Relaxed point defects in Cd2SnGeP4 (I-4)

Each is one defect in a periodic cell, named by the atoms that it adds and removes. Nearby atoms may have rearranged, and its site needn't be the most stable one. Unless it was free, the lattice is the bulk crystal's, which may come from another functional.

Na in place of one Cd atom (Cd11Ge6NaP24Sn6, charge +1), loosely relaxed in r2SCAN:
48
Lattice="2.9223 -8.7669 -5.6134 2.9223 8.7669 -5.6134 8.7669 -2.9223 5.6134" pbc="T T T"
Cd 6.08 -2.855 -8.439
Cd 5.8 2.966 -8.347
P 4.391 -4.386 -7.137
P 7.402 -1.187 -7.131
P 4.212 1.359 -7.107
P 12.901 -2.21 -6.227
Sn 5.773 0.017 -5.651
Sn 5.939 -5.786 -5.609
Cd 8.732 -2.809 -5.649
Sn 11.585 -0.239 -5.435
P 12.8 -3.751 -4.588
P 4.472 4.297 -4.252
P 7.293 -4.26 -4.155
P 4.54 -1.625 -4.198
P 7.109 1.592 -4.221
P 4.678 -7.145 -3.965
P 10.02 -1.422 -3.942
Ge 5.738 2.895 -2.879
Ge 5.948 -8.666 -2.814
Cd 8.804 -5.857 -2.786
Ge 5.869 -2.981 -2.818
Ge 11.494 -2.794 -2.838
Cd 3.003 -0.122 -2.801
Cd 8.523 0.167 -2.67
Cd 8.717 5.782 -2.726
P 1.516 -1.783 -1.592
P 10.321 -4.266 -1.467
P 4.432 1.549 -1.491
P 10.245 1.646 -1.483
P 7.018 4.27 -1.549
P 7.419 -7.535 -1.424
P 4.581 -4.366 -1.445
P 7.138 -1.593 -1.428
Cd 11.613 0.033 -0.07
Sn 8.69 3.085 -0.143
Cd 5.991 -5.937 -0.004
Cd 11.63 -5.88 0.014
Sn 3.044 -2.984 -0.045
Sn 8.699 -2.955 -0.045
Cd 5.815 0.014 0.031
Na 0.688 -0.082 0.101
P 10.08 -7.338 1.416
P 7.512 1.434 1.392
P 7.448 -4.471 1.513
P 10.139 -1.49 1.47
P 4.302 -1.385 1.515
Ge 9.177 0.28 2.447
Ge 8.81 -5.92 2.752

Na in place of one Cd atom (Cd11Ge6NaP24Sn6, charge +3), loosely relaxed in r2SCAN:
48
Lattice="2.9223 -8.7669 -5.6134 2.9223 8.7669 -5.6134 8.7669 -2.9223 5.6134" pbc="T T T"
P 6.524 0.513 -9.802
Cd 5.743 2.75 -8.517
Ge 8.425 -0.229 -8.41
Cd 5.983 -2.928 -8.256
P 4.218 -4.421 -7.073
P 7.451 -1.504 -6.756
P 4.356 1.412 -6.842
Sn 6.02 -5.519 -5.849
Sn 11.531 0.047 -5.657
Cd 2.907 -2.811 -5.571
Cd 8.781 2.888 -5.619
Sn 5.859 5.709 -5.626
Sn 5.883 -0.025 -5.454
Cd 8.95 -3.048 -5.391
Cd 2.928 2.984 -5.446
P 7.273 1.536 -4.064
P 7.149 -4.334 -4.023
P 4.469 -1.535 -4.038
P 10.432 -1.537 -4.011
P 4.576 4.284 -4.019
P 13.595 -3.911 -3.924
Cd 8.816 -5.91 -2.799
Ge 5.785 -2.933 -2.722
Ge 11.866 -2.803 -2.674
Cd 2.916 0.026 -2.696
Cd 8.751 -0.046 -2.685
Ge 5.96 2.919 -2.736
P 9.792 -9.645 -2.041
P 7.034 -7.456 -1.668
P 4.413 -4.435 -1.566
P 10.377 -4.23 -1.533
P 1.487 -1.752 -1.517
P 10.434 1.549 -1.486
P 7.165 -1.596 -1.359
P 4.52 1.609 -1.419
P 7.34 4.328 -1.432
Sn 9.124 3.128 -0.07
Sn 8.819 -2.929 -0.012
Cd 5.912 0.109 0.137
P 10.143 -7.288 1.326
P 7.499 -4.522 1.429
P 4.115 -1.323 1.363
P 7.657 1.646 1.365
P 10.111 -1.388 1.532
Cd 5.711 -2.981 2.558
Ge 8.874 -5.946 2.74
Ge 8.769 0.121 2.709
Na 8.34 -2.894 4.516

Na in place of one Cd atom (Cd11Ge6NaP24Sn6, atomic moments summing to 0.5 μB), loosely relaxed in r2SCAN:
48
Lattice="2.9223 -8.7669 -5.6134 2.9223 8.7669 -5.6134 8.7669 -2.9223 5.6134" pbc="T T T"
Cd 6.166 -3.225 -8.073
P 4.229 1.424 -7.158
P 4.268 -4.525 -7.089
P 7.387 -1.203 -7.149
P 13.114 -2.081 -6.22
Cd 8.728 -2.849 -5.654
Sn 5.751 0.048 -5.689
Sn 5.844 -5.867 -5.628
Sn 11.614 -0.18 -5.5
P 12.76 -3.666 -4.65
Na 3.664 7.614 -4.523
P 7.123 1.615 -4.263
P 4.524 4.356 -4.298
P 4.538 -7.417 -4.209
P 7.211 -4.296 -4.202
P 4.507 -1.555 -4.196
P 10.026 -1.38 -4.016
Cd 2.961 -5.854 -2.899
Cd 8.806 -5.839 -2.864
Ge 5.879 -2.922 -2.865
Ge 11.504 -2.738 -2.881
Ge 5.772 2.937 -2.921
Ge 5.955 -8.646 -2.845
Cd 2.908 -0.022 -2.842
Cd 8.555 0.204 -2.702
Cd 8.837 5.891 -2.676
P 7.076 4.314 -1.6
P 4.572 -4.337 -1.544
P 10.334 -4.244 -1.536
P 1.408 -1.566 -1.476
P 7.163 -1.566 -1.453
P 4.443 1.594 -1.544
P 10.254 1.725 -1.511
P 7.377 -7.46 -1.446
Sn 3.086 -2.904 -0.141
Sn 8.777 -2.903 -0.066
Cd 11.626 0.117 -0.107
Sn 8.682 3.104 -0.122
Cd 5.983 -5.843 -0.002
Cd 11.655 -5.847 -0.02
Cd 5.84 0.092 -0.002
P 10.081 -7.266 1.419
P 10.162 -1.375 1.381
P 7.511 1.457 1.397
P 7.48 -4.398 1.486
P 4.351 -1.36 1.496
Ge 8.797 -0.035 2.716
Ge 8.842 -5.818 2.769

Na in place of one Cd atom (Cd11Ge6NaP24Sn6, charge +2, atomic moments summing to 0.5 μB), loosely relaxed in r2SCAN:
48
Lattice="2.9223 -8.7669 -5.6134 2.9223 8.7669 -5.6134 8.7669 -2.9223 5.6134" pbc="T T T"
Cd 6.249 -3.223 -8.007
P 4.289 -4.488 -7.054
P 7.4 -1.177 -7.122
P 4.252 1.43 -7.143
P 12.9 -2.211 -6.18
Sn 5.757 0.051 -5.661
Sn 5.881 -5.904 -5.626
Cd 8.71 -2.826 -5.619
Sn 11.591 -0.123 -5.411
P 12.651 -3.666 -4.62
Na 3.599 7.59 -4.497
P 7.135 1.634 -4.268
P 4.518 4.365 -4.276
P 4.536 -7.439 -4.23
P 7.215 -4.313 -4.199
P 4.519 -1.574 -4.198
P 10 -1.367 -3.982
Cd 3.007 -5.878 -2.881
Ge 5.87 -2.945 -2.866
Ge 5.79 2.951 -2.933
Ge 5.955 -8.659 -2.849
Cd 8.81 -5.818 -2.832
Ge 11.471 -2.694 -2.811
Cd 2.988 -0.074 -2.769
Cd 8.792 5.767 -2.825
Cd 8.54 0.237 -2.704
P 7.06 4.333 -1.57
P 7.411 -7.484 -1.469
P 4.57 -4.337 -1.527
P 10.318 -4.227 -1.512
P 7.153 -1.557 -1.489
P 4.482 1.6 -1.545
P 10.295 1.697 -1.519
P 1.392 -1.539 -1.45
Sn 8.704 3.073 -0.199
Sn 3.074 -2.902 -0.131
Sn 8.719 -2.896 -0.098
Cd 11.661 0.095 -0.091
Cd 5.992 -5.868 -0.037
Cd 11.617 -5.801 0.002
Cd 5.834 0.05 -0.021
P 10.182 -1.456 1.412
P 7.526 1.468 1.364
P 10.131 -7.268 1.454
P 7.512 -4.444 1.459
P 4.352 -1.362 1.491
Ge 9.201 0.296 2.378
Ge 8.877 -5.818 2.783

Na in place of one Cd atom (Cd23Ge12NaP48Sn12, charge -1), relaxed in r2SCAN:
96
Lattice="-8.7669 -8.7669 -5.6134 8.7669 -8.7669 -5.6134 5.8446 -5.8446 11.2267" pbc="T T T"
Cd 0.001 -17.513 -11.188
P 1.661 -16.21 -9.763
Na -0.004 -14.608 -8.436
P 1.566 -18.87 -7.09
P -4.306 -13.011 -7.093
P 1.602 -12.956 -7.083
Cd -2.913 -14.618 -5.651
Sn 0.018 -11.677 -5.651
Cd 2.924 -20.444 -5.614
Cd 2.901 -14.603 -5.647
Sn -5.841 -11.681 -5.619
Sn 5.845 -11.675 -5.612
Cd -2.923 -8.769 -5.616
Cd 2.93 -8.767 -5.605
P 1.332 -16.002 -4.167
P -1.318 -13.242 -4.183
P 4.501 -13.245 -4.167
P 1.315 -10.126 -4.153
P 4.505 -19.068 -4.137
P -4.452 -10.197 -4.14
P 7.166 -10.139 -4.131
P -1.345 -7.379 -4.146
P 4.502 -7.393 -4.136
Cd 2.909 -17.527 -2.804
Ge 0 -14.619 -2.833
Ge 5.837 -14.599 -2.805
Cd -2.878 -11.729 -2.812
Cd 2.88 -11.715 -2.845
Cd 8.771 -11.674 -2.805
Ge -5.796 -8.802 -2.838
Ge -0.004 -8.752 -2.805
Ge 5.805 -8.796 -2.771
Cd -2.932 -5.838 -2.802
Cd 2.923 -5.841 -2.807
P -1.382 -15.945 -1.487
P 4.472 -15.947 -1.465
P 1.358 -13.28 -1.481
P 7.226 -13.267 -1.473
P 4.404 -10.156 -1.487
P -1.369 -10.102 -1.465
P 7.167 -7.491 -1.465
P -4.464 -7.439 -1.472
P 1.365 -7.416 -1.462
P -1.375 -4.255 -1.466
P 4.475 -21.762 -1.434
Sn 2.907 -20.419 0.026
Cd -0.004 -17.524 -0.009
Cd 5.828 -17.54 0.033
Sn -2.919 -14.609 -0.004
Sn 2.908 -14.608 -0.006
Sn 8.769 -14.604 0.005
Cd 0.003 -11.689 0.004
Cd 5.839 -11.682 -0.014
Sn -2.922 -8.763 0.002
Sn 2.916 -8.769 -0.007
Sn 8.743 -8.773 -0.029
Cd -0.007 -5.838 0.012
P 4.18 -18.841 1.466
P 7.446 -16.152 1.47
P 1.515 -16.089 1.474
P 4.259 -13.061 1.453
P 10.108 -13.055 1.468
P -1.607 -13.04 1.471
P 1.585 -10.307 1.475
P 7.431 -10.326 1.458
P -1.587 -7.219 1.481
P 4.254 -7.207 1.453
P 1.585 -4.457 1.467
Ge 2.868 -17.483 2.776
Ge 8.809 -17.486 2.84
Cd -0.037 -14.561 2.836
Cd 5.841 -14.617 2.796
Cd 11.732 -14.563 2.809
Ge -2.928 -11.665 2.832
Ge 2.932 -11.686 2.803
Ge 8.753 -11.692 2.807
Cd -0.005 -8.769 2.827
Cd 5.847 -8.762 2.777
Ge 2.919 -5.839 2.804
P 4.281 -16.184 4.127
P 10.2 -16.134 4.137
P 1.562 -13.008 4.149
P 7.389 -13.04 4.144
P 10.123 -10.355 4.137
P 4.307 -10.34 4.132
P 1.551 -7.174 4.149
P 4.299 -4.504 4.145
P -1.54 -10.346 4.174
Sn 0.01 -11.704 5.641
Sn 5.844 -11.689 5.605
Cd 2.924 -8.766 5.615
P 1.344 -10.123 7.09
P 7.177 -10.139 7.075
P 4.512 -7.384 7.08
Ge 5.848 -8.761 8.424
P 7.2 -7.414 9.771

One Cd vacancy (Cd15Ge8P32Sn8, net moment 1.3 μB), relaxed in r2SCAN:
63
Lattice="-11.6891 0 0 0 -11.6891 0 17.5337 17.5337 11.2267" pbc="T T T"
Sn -8.773 -2.919 -0.001
Sn -2.916 -2.925 -0.001
Sn -8.813 -8.803 0.074
Sn -2.876 -8.731 0.074
Cd -0.042 -5.916 0.086
Cd 0.042 0.072 0.086
P -7.422 -7.214 1.464
P -4.264 -4.477 1.465
P 1.582 -4.474 1.466
P -7.425 -1.367 1.465
P -1.582 -1.37 1.466
P -4.267 1.37 1.464
P -1.497 -7.322 1.658
P 1.497 1.478 1.658
Ge -2.903 -5.859 2.798
Ge 2.907 -5.864 2.819
Cd -5.845 -2.922 2.81
Cd 0 -2.922 2.808
Ge -2.907 0.02 2.819
Ge 2.903 0.015 2.798
Cd -5.845 2.922 2.809
P -1.444 1.426 3.959
P 1.444 4.418 3.959
P -1.553 -4.499 4.153
P 4.289 -4.504 4.153
P -4.289 -1.341 4.153
P 1.553 -1.345 4.153
P 4.293 1.34 4.151
P -4.293 4.505 4.151
Sn -0.036 0.046 5.543
Cd -2.85 2.881 5.531
Cd 2.85 2.964 5.531
Sn 0.036 5.799 5.543
Sn 5.847 0.006 5.618
Sn 5.842 5.838 5.618
Cd 2.916 8.768 5.631
Cd 8.774 8.766 5.631
P 1.338 1.55 7.054
P 7.216 1.562 7.067
P 4.473 4.283 7.067
P 10.352 4.295 7.054
P 1.333 7.369 7.076
P 7.18 7.391 7.092
P 4.509 10.143 7.092
P 10.356 10.164 7.076
Ge 5.845 2.922 8.422
Ge 11.689 2.922 8.401
Cd 8.777 5.836 8.411
Cd 2.931 5.855 8.433
Ge 5.845 8.767 8.444
Ge 11.689 8.767 8.423
Cd 2.912 11.698 8.411
Cd 8.759 11.679 8.433
P 7.205 4.293 9.777
P 13.066 4.258 9.752
P 4.472 7.429 9.79
P 10.292 7.434 9.768
P 7.217 10.105 9.79
P 13.087 10.1 9.768
P 4.484 13.241 9.777
P 10.313 13.276 9.752
Cd 11.69 5.851 11.214
Cd 11.688 11.683 11.214
